Relaxed point defects in CuBSi4BeZnN8 (Pmn21)

Each is one defect in a periodic cell, named by the atoms that it adds and removes. Nearby atoms may have rearranged, and its site needn't be the most stable one. Unless it was free, the lattice is the bulk crystal's, which may come from another functional.

Fe in place of one B atom (B7Be8Cu8FeN64Si32Zn8, charge +2, atomic moments summing to 0.9 μB), loosely relaxed in r2SCAN:
128
Lattice="5.8893 0 9.6031 -5.8893 0 9.6031 5.8893 -10.0506 0" pbc="T T T"
N 0.016 -1.036 1.603
N 1.58 -3.32 1.75
N 4.21 -8.401 1.752
N 2.944 -5.877 2.043
Cu 6.006 -9.218 2.43
Si 4.415 -6.774 2.426
Be 2.945 -4.149 2.413
Si 1.407 -1.743 2.405
N 2.944 -9.029 3.971
N -1.241 -1.665 4.137
N 4.573 -6.851 4.158
N 2.945 -3.948 4.172
N 1.228 -1.7 4.156
N 5.89 -9.397 4.432
N -0.013 -4.217 4.454
Si 4.402 -8.467 4.774
Si 7.347 -8.445 4.84
Be 5.902 -5.959 4.815
Zn 2.942 -5.855 4.789
Si 1.458 -3.308 4.844
Si 4.432 -3.308 4.844
B -0.009 -0.915 4.779
Cu 2.944 -0.861 4.863
N -0.005 -1.018 6.389
N 1.707 -8.374 6.525
N 4.18 -8.374 6.525
N 7.582 -8.367 6.584
N -0.014 -6.102 6.554
N 5.903 -6.102 6.554
N -1.616 -3.194 6.573
N 1.616 -3.197 6.57
N 4.275 -3.199 6.571
N 2.944 -5.82 6.801
N -2.945 -0.648 6.832
N 2.945 -0.648 6.858
B 2.944 -9.14 7.144
B 8.833 -9.126 7.199
Si 7.368 -6.755 7.249
Si 1.481 -6.744 7.178
Si 4.407 -6.744 7.177
Zn -0.001 -4.205 7.209
Zn 5.896 -4.205 7.209
Be 2.945 -4.081 7.214
Si -1.464 -1.577 7.195
Si 1.445 -1.582 7.194
Si 4.445 -1.583 7.193
Cu 5.87 -9.236 7.256
N 2.944 -9.016 8.762
N 8.833 -9.02 8.807
N 1.334 -6.795 8.904
N 4.555 -6.795 8.904
N 4.673 -1.662 8.95
N -1.326 -6.836 8.983
N 7.215 -6.836 8.983
N -2.944 -3.94 8.973
N 2.945 -3.924 8.964
N -1.272 -1.656 8.969
N 1.217 -1.662 8.951
N 0.001 -9.392 9.237
N 5.887 -9.393 9.238
N 0.012 -4.205 9.218
N 5.877 -4.205 9.218
Si 1.455 -8.403 9.494
Si 4.434 -8.404 9.493
Si 7.368 -8.459 9.59
Si 10.299 -8.458 9.59
Be 0.002 -5.937 9.606
Be 5.887 -5.937 9.606
Zn 2.945 -5.823 9.6
Zn 8.833 -5.84 9.634
Si -1.454 -3.306 9.617
Si 1.463 -3.278 9.624
Si 4.427 -3.278 9.624
Si 7.344 -3.306 9.617
B -0.021 -0.907 9.587
B 5.91 -0.907 9.586
Cu 2.946 -0.827 9.607
Cu -2.945 -0.666 9.758
N 1.606 -8.231 11.226
N 4.282 -8.231 11.226
N -0.015 -1.036 11.207
N 7.567 -8.401 11.355
N -0.01 -6.084 11.369
N 5.898 -6.085 11.368
N -1.579 -3.321 11.354
N 1.616 -3.203 11.36
N 4.275 -3.204 11.36
N 2.944 -5.795 11.632
N -2.945 -1.044 11.629
N 2.945 -0.657 11.621
Fe 2.945 -9.28 11.931
Cu 5.772 -9.217 12.033
B 8.833 -9.15 11.977
Si 7.362 -6.774 12.029
Si 1.478 -6.698 12.03
Si 4.41 -6.697 12.029
Zn 0.038 -4.228 12.047
Zn 5.855 -4.229 12.047
Be 2.945 -4.066 12.018
Si -1.407 -1.744 12.007
Si 1.462 -1.592 11.985
Si 4.427 -1.593 11.985
N 1.24 -1.665 13.74
N 2.944 -9.083 13.812
N 7.204 -6.852 13.761
N 1.35 -6.848 13.761
N 4.539 -6.849 13.76
N 2.945 -3.934 13.778
N -1.229 -1.7 13.758
N 5.886 -9.397 14.035
N 0.013 -4.217 14.056
Si 7.375 -8.468 14.377
Si 4.43 -8.446 14.443
Be 5.875 -5.959 14.418
Zn 2.945 -5.832 14.448
Si 1.47 -3.272 14.441
Si 4.419 -3.272 14.442
B 0.007 -0.915 14.382
Cu 2.943 -0.812 14.443
N 0.005 -1.018 15.993
N 4.195 -8.367 16.187
N 1.618 -3.193 16.175
N 2.944 -5.832 16.46
Be 2.945 -4.083 16.826
Si 1.465 -1.576 16.799
Cu 5.907 -9.236 16.858
Si 4.41 -6.754 16.852
N 1.273 -1.655 18.573
